Relaxed structures from a DFT study of thiophene adsorbed on amorphous Si3N4 with 4.3 NH2 and 4.3 NH per nm²

They can include metastable forms and reference structures, such as a clean host or a free molecule. Learned potentials proposed many of the starting structures, and made any amorphous part.

A slab (C4H32N46SSi31), relaxed in r2SCAN+rVV10 with the first 39 atoms held:
114
Lattice="10.7284 0 0 0.5929 10.8538 0 0 0 27.5" pbc="T T F"
H 2.188 4.547 6
H 5.754 2.33 6.18
H 10.494 4.26 6.169
H 3.997 7.335 6.398
H 6.981 8.052 6.418
H 3.483 2.948 6.589
H 6.258 10.457 6.727
H 5.228 4.858 6.786
Si 1.007 4.578 6.898
H 1.956 8.568 7.009
H 10.335 1.802 7.178
N 3.734 6.919 7.282
Si 5.192 1.868 7.478
N 3.711 2.662 7.536
N 8.811 6.255 7.483
H 2.967 10.382 7.474
N 5.474 0.144 7.553
H 8.732 0.884 7.606
H 11.187 8.916 7.608
N 0.959 6.191 7.706
Si 7.428 7.49 7.714
N 8.138 0.096 7.828
Si 4.791 5.75 7.882
Si 2.231 7.385 7.867
N 10.335 8.554 8.019
N 1.193 3.546 8.276
Si 10.277 6.88 8.401
N 3.258 10.443 8.433
Si 10.619 2.415 8.501
N 6.178 6.616 8.522
Si 6.696 0.455 8.708
N 6.376 2.136 8.84
Si 2.89 3.427 8.774
Si 9.291 9.658 8.783
Si 8.696 4.95 8.914
N 7.897 8.588 8.904
N 9.094 3.269 8.985
N 3.942 4.813 9.137
N 2.371 7.853 9.543
Si 2.262 0.795 9.616
N 0.541 1.136 9.558
Si 3.486 9.261 9.63
Si 7.497 3.029 9.838
N 9.795 5.969 9.783
N 7.276 4.741 9.894
N 3.077 2.262 9.999
N 4.98 8.626 9.998
Si 6.639 8.919 10.039
Si 6.426 6.201 10.216
N 7.104 10.532 10.343
N 9.649 10.517 10.315
Si 3.923 5.091 10.826
N 3.425 10.56 10.811
Si 10.529 0.267 10.898
Si 1.966 7.061 11.103
N 7.032 7.593 11.103
N 5.014 6.281 11.247
N 2.299 5.335 11.288
Si 10.025 5.748 11.438
N 7.792 2.462 11.459
Si 8.428 10.333 11.508
Si 3.651 2.448 11.627
N 4.637 3.788 11.602
Si 4.71 7.943 11.614
N 0.964 9.68 11.618
N 10.507 4.115 11.79
N 11.109 7.046 11.758
N 3.04 7.985 12.141
N 4.739 1.271 12.25
N 10.493 1.36 12.263
Si 9.44 2.763 12.269
Si 4.378 10.706 12.267
Si 1.424 4.236 12.37
Si 10.64 8.569 12.424
N 8.963 8.86 12.374
Si 6.457 1.769 12.542
H 5.113 4.008 12.473
N 8.724 6.027 12.513
N 2.216 2.7 12.583
Si 7.915 7.515 12.553
N 5.261 9.279 12.586
Si 2.149 9.355 12.836
N 7.387 0.383 12.89
H 8.539 5.319 13.212
Si 1.275 1.382 13.259
N 2.944 10.818 13.325
H 5.767 9.116 13.451
H 7.906 10.69 13.736
N 6.227 2.878 13.83
N 9.084 3.196 13.921
N 0.875 8.782 13.875
N 1.287 4.834 14.003
N 7.03 7.637 14.034
H 0.932 5.781 14.075
H 7.038 3.342 14.219
H 9.851 3.744 14.302
H 6.445 6.856 14.301
H 8.931 2.402 14.534
H 5.48 2.71 14.486
H 2.138 4.768 14.547
H 1.001 8.074 14.584
H 7.563 7.945 14.839
N 0.83 1.597 14.905
H 0.622 2.533 15.224
H 10.041 10.741 15.192
H 1.475 1.152 15.543
C 9.299 10.289 15.838
H 7.099 0.877 15.936
C 8.082 10.769 16.246
S 9.603 8.746 16.508
C 7.391 9.87 17.1
C 8.102 8.725 17.335
H 6.412 10.06 17.518
H 7.826 7.879 17.945

A slab (C4H32N46SSi31), relaxed in r2SCAN+rVV10 with the first 39 atoms held:
114
Lattice="10.7284 0 0 0.5929 10.8538 0 0 0 27.5" pbc="T T F"
H 2.188 4.547 6
H 5.754 2.33 6.18
H 10.494 4.26 6.169
H 3.997 7.335 6.398
H 6.981 8.052 6.418
H 3.483 2.948 6.589
H 6.258 10.457 6.727
H 5.228 4.858 6.786
Si 1.007 4.578 6.898
H 1.956 8.568 7.009
H 10.335 1.802 7.178
N 3.734 6.919 7.282
Si 5.192 1.868 7.478
N 3.711 2.662 7.536
N 8.811 6.255 7.483
H 2.967 10.382 7.474
N 5.474 0.144 7.553
H 8.732 0.884 7.606
H 11.187 8.916 7.608
N 0.959 6.191 7.706
Si 7.428 7.49 7.714
N 8.138 0.096 7.828
Si 4.791 5.75 7.882
Si 2.231 7.385 7.867
N 10.335 8.554 8.019
N 1.193 3.546 8.276
Si 10.277 6.88 8.401
N 3.258 10.443 8.433
Si 10.619 2.415 8.501
N 6.178 6.616 8.522
Si 6.696 0.455 8.708
N 6.376 2.136 8.84
Si 2.89 3.427 8.774
Si 9.291 9.658 8.783
Si 8.696 4.95 8.914
N 7.897 8.588 8.904
N 9.094 3.269 8.985
N 3.942 4.813 9.137
N 2.371 7.853 9.543
Si 2.263 0.795 9.616
N 0.542 1.139 9.561
Si 3.486 9.26 9.629
Si 7.496 3.029 9.839
N 9.8 5.964 9.786
N 7.275 4.741 9.893
N 3.078 2.263 10
N 4.98 8.625 9.995
Si 6.638 8.918 10.039
Si 6.424 6.2 10.217
N 7.103 10.531 10.343
N 9.646 10.527 10.311
Si 3.918 5.096 10.822
N 3.428 10.559 10.808
Si 10.525 0.271 10.896
Si 1.966 7.066 11.099
N 7.026 7.594 11.108
N 5.011 6.281 11.248
N 2.294 5.342 11.272
Si 10.035 5.743 11.446
N 7.785 2.459 11.459
Si 8.428 10.338 11.506
Si 3.654 2.447 11.625
N 4.635 3.792 11.601
Si 4.71 7.944 11.613
N 0.966 9.684 11.605
N 10.524 4.109 11.809
N 0.385 7.049 11.762
N 3.037 7.995 12.133
N 4.742 1.268 12.24
N 10.48 1.357 12.27
Si 9.43 2.775 12.273
Si 4.381 10.704 12.262
Si 1.454 4.254 12.386
Si 10.643 8.575 12.418
N 8.97 8.862 12.357
Si 6.45 1.77 12.547
H 5.078 4.041 12.477
N 8.73 6.027 12.514
Si 7.925 7.515 12.548
N 2.226 2.697 12.588
N 5.258 9.277 12.59
Si 2.148 9.37 12.828
N 7.384 0.383 12.894
Si 1.267 1.396 13.229
H 8.58 5.322 13.228
N 2.946 10.832 13.317
H 5.806 9.126 13.431
H 7.863 10.672 13.723
N 6.206 2.814 13.878
N 9.005 3.226 13.897
N 0.868 8.812 13.871
N 1.538 4.952 13.964
N 7.073 7.693 14.04
H 6.849 3.542 14.147
H 1.023 5.809 14.116
H 5.313 2.856 14.339
H 6.373 7.013 14.311
H 8.514 2.511 14.422
H 9.848 3.451 14.416
H 3.249 6.752 14.374
H 0.984 8.144 14.619
H 1.379 4.305 14.726
N 0.779 1.812 14.838
H 7.656 7.894 14.842
H 10.7 1.288 15.156
C 3.869 6.916 15.242
H 1.52 1.671 15.514
H 3.876 9.057 15.523
C 4.216 8.086 15.861
S 4.596 5.569 16.009
C 5.084 7.882 16.965
C 5.386 6.561 17.161
H 5.472 8.677 17.587
H 6.013 6.123 17.921

A slab (C4H32N46SSi31), relaxed in r2SCAN+rVV10 with the first 39 atoms held:
114
Lattice="10.7284 0 0 0.5929 10.8538 0 0 0 27.5" pbc="T T F"
H 2.188 4.547 6
H 5.754 2.33 6.18
H 10.494 4.26 6.169
H 3.997 7.335 6.398
H 6.981 8.052 6.418
H 3.483 2.948 6.589
H 6.258 10.457 6.727
H 5.228 4.858 6.786
Si 1.007 4.578 6.898
H 1.956 8.568 7.009
H 10.335 1.802 7.178
N 3.734 6.919 7.282
Si 5.192 1.868 7.478
N 3.711 2.662 7.536
N 8.811 6.255 7.483
H 2.967 10.382 7.474
N 5.474 0.144 7.553
H 8.732 0.884 7.606
H 11.187 8.916 7.608
N 0.959 6.191 7.706
Si 7.428 7.49 7.714
N 8.138 0.096 7.828
Si 4.791 5.75 7.882
Si 2.231 7.385 7.867
N 10.335 8.554 8.019
N 1.193 3.546 8.276
Si 10.277 6.88 8.401
N 3.258 10.443 8.433
Si 10.619 2.415 8.501
N 6.178 6.616 8.522
Si 6.696 0.455 8.708
N 6.376 2.136 8.84
Si 2.89 3.427 8.774
Si 9.291 9.658 8.783
Si 8.696 4.95 8.914
N 7.897 8.588 8.904
N 9.094 3.269 8.985
N 3.942 4.813 9.137
N 2.371 7.853 9.543
Si 2.264 0.796 9.617
N 0.543 1.137 9.557
Si 3.487 9.26 9.628
Si 7.497 3.028 9.837
N 9.793 5.972 9.785
N 7.274 4.74 9.893
N 3.069 2.267 10.008
N 4.982 8.622 9.99
Si 6.638 8.92 10.037
Si 6.424 6.199 10.218
N 7.103 10.532 10.344
N 9.648 10.531 10.308
Si 3.918 5.089 10.824
N 3.435 10.558 10.805
Si 10.528 0.271 10.893
Si 1.97 7.06 11.101
N 7.019 7.598 11.112
N 5.012 6.277 11.249
N 2.297 5.337 11.281
Si 10.033 5.744 11.441
N 7.789 2.454 11.456
Si 8.432 10.343 11.503
Si 3.645 2.449 11.638
N 4.629 3.789 11.606
Si 4.716 7.944 11.608
N 0.972 9.681 11.598
N 10.52 4.107 11.779
N 0.388 7.046 11.759
N 3.044 7.99 12.136
N 4.743 1.27 12.249
N 10.482 1.355 12.266
Si 9.439 2.777 12.271
N 8.975 8.865 12.344
Si 4.384 10.704 12.263
Si 1.431 4.252 12.396
Si 10.647 8.574 12.409
Si 6.456 1.773 12.537
H 5.124 3.993 12.47
N 8.72 6.024 12.504
Si 7.932 7.519 12.543
N 2.22 2.702 12.616
N 5.255 9.272 12.597
Si 2.151 9.367 12.825
N 7.385 0.383 12.898
Si 1.262 1.387 13.245
H 8.601 5.341 13.245
N 2.951 10.826 13.311
H 5.857 9.139 13.403
H 7.85 10.66 13.717
N 6.212 2.894 13.812
N 9.051 3.24 13.901
H 4.37 5.873 13.9
N 0.867 8.81 13.865
N 1.321 4.927 13.98
H 1.291 5.935 14.042
N 7.109 7.725 14.054
H 6.992 3.425 14.174
H 9.893 3.599 14.35
H 6.435 7.034 14.363
H 8.711 2.478 14.476
H 5.5 2.693 14.497
H 0.974 8.134 14.607
H 1.955 4.559 14.673
H 7.737 7.924 14.823
N 0.749 1.729 14.853
C 4.262 6.079 14.956
H 3.773 8.18 15.015
H 10.692 1.162 15.148
H 1.486 1.618 15.539
C 3.923 7.259 15.562
S 4.45 4.825 16.107
C 3.81 7.136 16.971
C 4.064 5.866 17.41
H 3.549 7.952 17.63
H 4.054 5.49 18.421

A slab (C4H32N46SSi31), relaxed in r2SCAN+rVV10 with the first 39 atoms held:
114
Lattice="10.7284 0 0 0.5929 10.8538 0 0 0 27.5" pbc="T T F"
H 2.188 4.547 6
H 5.754 2.33 6.18
H 10.494 4.26 6.169
H 3.997 7.335 6.398
H 6.981 8.052 6.418
H 3.483 2.948 6.589
H 6.258 10.457 6.727
H 5.228 4.858 6.786
Si 1.007 4.578 6.898
H 1.956 8.568 7.009
H 10.335 1.802 7.178
N 3.734 6.919 7.282
Si 5.192 1.868 7.478
N 3.711 2.662 7.536
N 8.811 6.255 7.483
H 2.967 10.382 7.474
N 5.474 0.144 7.553
H 8.732 0.884 7.606
H 11.187 8.916 7.608
N 0.959 6.191 7.706
Si 7.428 7.49 7.714
N 8.138 0.096 7.828
Si 4.791 5.75 7.882
Si 2.231 7.385 7.867
N 10.335 8.554 8.019
N 1.193 3.546 8.276
Si 10.277 6.88 8.401
N 3.258 10.443 8.433
Si 10.619 2.415 8.501
N 6.178 6.616 8.522
Si 6.696 0.455 8.708
N 6.376 2.136 8.84
Si 2.89 3.427 8.774
Si 9.291 9.658 8.783
Si 8.696 4.95 8.914
N 7.897 8.588 8.904
N 9.094 3.269 8.985
N 3.942 4.813 9.137
N 2.371 7.853 9.543
Si 2.26 0.794 9.616
N 0.538 1.138 9.563
Si 3.486 9.261 9.629
Si 7.497 3.03 9.837
N 9.803 5.96 9.787
N 7.274 4.74 9.891
N 3.077 2.26 9.996
N 4.979 8.626 10.001
Si 6.639 8.915 10.04
Si 6.425 6.2 10.217
N 7.099 10.53 10.342
N 9.642 10.521 10.316
Si 3.917 5.099 10.823
N 3.423 10.558 10.808
Si 10.522 0.27 10.897
Si 1.963 7.068 11.1
N 7.04 7.588 11.098
N 5.012 6.285 11.247
N 2.29 5.346 11.266
N 7.79 2.461 11.459
Si 10.036 5.742 11.45
Si 8.42 10.34 11.508
Si 3.651 2.449 11.62
N 4.629 3.793 11.596
Si 4.701 7.945 11.617
N 0.96 9.684 11.611
N 10.529 4.113 11.834
N 11.108 7.055 11.759
N 3.032 7.993 12.141
N 4.739 1.27 12.239
N 10.477 1.354 12.273
Si 9.433 2.775 12.277
Si 4.378 10.707 12.262
Si 1.468 4.262 12.396
Si 10.632 8.575 12.416
N 8.955 8.866 12.377
Si 6.447 1.779 12.538
H 5.079 4.021 12.477
N 8.724 6.023 12.512
N 2.221 2.693 12.579
Si 7.914 7.509 12.55
N 5.263 9.28 12.586
Si 2.145 9.368 12.831
N 7.381 0.393 12.897
Si 1.268 1.398 13.226
H 8.592 5.331 13.242
N 2.942 10.831 13.316
H 5.745 9.11 13.463
H 7.777 10.649 13.689
N 6.188 2.876 13.824
N 9.007 3.195 13.913
N 0.86 8.811 13.874
N 1.612 4.974 13.957
N 7.024 7.63 14.031
H 1.28 5.921 14.074
H 6.919 3.466 14.189
H 6.411 6.863 14.275
H 8.564 2.437 14.423
H 5.386 2.771 14.423
H 9.851 3.434 14.425
H 0.984 8.118 14.598
H 1.367 4.393 14.747
N 0.792 1.829 14.837
H 7.572 7.892 14.843
H 10.719 1.315 15.183
H 9.911 9.981 15.206
H 1.545 1.699 15.502
C 9.178 9.726 15.961
S 7.871 10.768 16.331
H 9.833 7.774 16.614
C 9.107 8.573 16.696
C 7.217 9.669 17.468
C 7.982 8.539 17.56
H 6.311 9.912 17.999
H 7.745 7.712 18.216

A slab (C4H32N46SSi31), relaxed in r2SCAN+rVV10 with the first 39 atoms held:
114
Lattice="10.7284 0 0 0.5929 10.8538 0 0 0 27.5" pbc="T T F"
H 2.188 4.547 6
H 5.754 2.33 6.18
H 10.494 4.26 6.169
H 3.997 7.335 6.398
H 6.981 8.052 6.418
H 3.483 2.948 6.589
H 6.258 10.457 6.727
H 5.228 4.858 6.786
Si 1.007 4.578 6.898
H 1.956 8.568 7.009
H 10.335 1.802 7.178
N 3.734 6.919 7.282
Si 5.192 1.868 7.478
N 3.711 2.662 7.536
N 8.811 6.255 7.483
H 2.967 10.382 7.474
N 5.474 0.144 7.553
H 8.732 0.884 7.606
H 11.187 8.916 7.608
N 0.959 6.191 7.706
Si 7.428 7.49 7.714
N 8.138 0.096 7.828
Si 4.791 5.75 7.882
Si 2.231 7.385 7.867
N 10.335 8.554 8.019
N 1.193 3.546 8.276
Si 10.277 6.88 8.401
N 3.258 10.443 8.433
Si 10.619 2.415 8.501
N 6.178 6.616 8.522
Si 6.696 0.455 8.708
N 6.376 2.136 8.84
Si 2.89 3.427 8.774
Si 9.291 9.658 8.783
Si 8.696 4.95 8.914
N 7.897 8.588 8.904
N 9.094 3.269 8.985
N 3.942 4.813 9.137
N 2.371 7.853 9.543
Si 2.262 0.795 9.616
N 0.541 1.139 9.562
Si 3.486 9.26 9.63
Si 7.496 3.029 9.837
N 9.802 5.962 9.787
N 7.274 4.741 9.892
N 3.075 2.263 10
N 4.98 8.625 10.001
Si 6.639 8.916 10.041
Si 6.425 6.201 10.217
N 7.102 10.531 10.343
N 9.647 10.524 10.313
Si 3.918 5.099 10.821
N 3.427 10.56 10.807
Si 10.526 0.268 10.897
Si 1.962 7.069 11.101
N 7.037 7.59 11.101
N 5.012 6.283 11.249
N 2.292 5.345 11.267
Si 10.034 5.744 11.448
N 7.785 2.459 11.457
Si 8.427 10.338 11.507
Si 3.653 2.448 11.624
N 4.632 3.794 11.597
Si 4.702 7.944 11.618
N 0.967 9.683 11.611
N 10.525 4.111 11.822
N 11.109 7.053 11.761
N 3.033 7.993 12.139
N 4.74 1.268 12.24
N 10.481 1.358 12.269
Si 9.431 2.774 12.273
Si 4.377 10.704 12.263
Si 1.459 4.261 12.387
Si 10.638 8.577 12.42
N 8.964 8.865 12.363
Si 6.449 1.769 12.539
H 5.101 4.031 12.463
N 8.722 6.023 12.511
Si 7.922 7.514 12.547
N 2.226 2.701 12.589
N 5.26 9.277 12.589
Si 2.145 9.366 12.841
N 7.386 0.387 12.896
Si 1.268 1.399 13.226
H 8.593 5.331 13.242
N 2.943 10.833 13.317
H 5.765 9.109 13.454
H 7.844 10.665 13.715
N 6.199 2.837 13.85
N 8.999 3.209 13.903
N 0.857 8.814 13.876
N 1.576 4.985 13.951
N 7.061 7.675 14.038
H 1.175 5.908 14.055
H 6.875 3.52 14.151
H 6.436 6.928 14.321
H 8.527 2.468 14.41
H 5.343 2.808 14.379
H 9.846 3.421 14.423
H 4.055 4.984 14.628
H 0.968 8.147 14.626
H 1.323 4.394 14.732
N 0.777 1.829 14.832
H 7.638 7.919 14.832
H 10.723 1.278 15.166
C 4.495 5.636 15.368
H 1.529 1.728 15.504
S 3.77 7.162 15.63
H 6.161 4.544 16.217
C 5.562 5.445 16.207
C 4.887 7.562 16.86
C 5.789 6.552 17.064
H 4.83 8.517 17.357
H 6.582 6.6 17.798

A slab (C4H32N46SSi31), relaxed in r2SCAN+rVV10 with the first 39 atoms held:
114
Lattice="10.7284 0 0 0.5929 10.8538 0 0 0 27.5" pbc="T T F"
H 2.188 4.547 6
H 5.754 2.33 6.18
H 10.494 4.26 6.169
H 3.997 7.335 6.398
H 6.981 8.052 6.418
H 3.483 2.948 6.589
H 6.258 10.457 6.727
H 5.228 4.858 6.786
Si 1.007 4.578 6.898
H 1.956 8.568 7.009
H 10.335 1.802 7.178
N 3.734 6.919 7.282
Si 5.192 1.868 7.478
N 3.711 2.662 7.536
N 8.811 6.255 7.483
H 2.967 10.382 7.474
N 5.474 0.144 7.553
H 8.732 0.884 7.606
H 11.187 8.916 7.608
N 0.959 6.191 7.706
Si 7.428 7.49 7.714
N 8.138 0.096 7.828
Si 4.791 5.75 7.882
Si 2.231 7.385 7.867
N 10.335 8.554 8.019
N 1.193 3.546 8.276
Si 10.277 6.88 8.401
N 3.258 10.443 8.433
Si 10.619 2.415 8.501
N 6.178 6.616 8.522
Si 6.696 0.455 8.708
N 6.376 2.136 8.84
Si 2.89 3.427 8.774
Si 9.291 9.658 8.783
Si 8.696 4.95 8.914
N 7.897 8.588 8.904
N 9.094 3.269 8.985
N 3.942 4.813 9.137
N 2.371 7.853 9.543
Si 2.26 0.795 9.616
N 0.537 1.136 9.56
Si 3.484 9.261 9.628
Si 7.497 3.029 9.837
N 9.803 5.96 9.788
N 7.275 4.741 9.893
N 3.075 2.26 9.996
N 4.978 8.625 9.995
Si 6.637 8.918 10.036
Si 6.421 6.198 10.215
N 7.1 10.53 10.344
N 9.643 10.518 10.316
Si 3.917 5.096 10.824
N 3.423 10.557 10.809
Si 10.523 0.267 10.897
Si 1.964 7.068 11.1
N 7.03 7.592 11.099
N 5.01 6.283 11.247
N 2.29 5.346 11.265
N 7.791 2.459 11.455
Si 10.044 5.741 11.45
Si 8.422 10.339 11.512
Si 3.653 2.448 11.621
N 4.629 3.792 11.596
Si 4.701 7.943 11.611
N 0.962 9.682 11.61
N 10.531 4.11 11.829
N 11.111 7.056 11.759
N 3.034 7.996 12.138
N 4.743 1.267 12.234
N 10.48 1.352 12.269
Si 9.436 2.771 12.273
Si 4.38 10.707 12.26
Si 1.47 4.261 12.397
Si 10.635 8.575 12.422
N 8.956 8.86 12.375
Si 6.449 1.779 12.539
H 5.079 4.007 12.483
N 8.742 6.029 12.523
Si 7.918 7.504 12.536
N 2.223 2.693 12.581
N 5.252 9.273 12.594
Si 2.144 9.367 12.834
N 7.38 0.39 12.897
Si 1.269 1.399 13.226
H 8.553 5.305 13.207
N 2.944 10.83 13.319
H 5.854 9.154 13.4
H 7.842 10.685 13.728
N 6.185 2.901 13.802
N 9.008 3.193 13.909
N 0.86 8.814 13.876
N 1.611 4.978 13.955
N 7.011 7.614 14.024
H 1.271 5.922 14.069
H 6.264 6.936 14.13
H 6.949 3.443 14.178
H 8.58 2.424 14.415
H 9.858 3.425 14.414
H 5.453 2.707 14.468
H 0.97 8.14 14.62
H 1.374 4.401 14.75
N 0.777 1.835 14.829
H 7.605 7.542 14.842
H 10.755 1.256 15.186
H 4.772 10.048 15.237
H 1.542 1.795 15.492
C 5.384 10.724 15.813
H 7.312 9.766 15.911
C 6.697 10.615 16.18
S 4.108 1.323 16.402
C 6.556 0.868 16.943
C 5.574 1.798 17.149
H 7.562 0.97 17.326
H 5.631 2.728 17.691
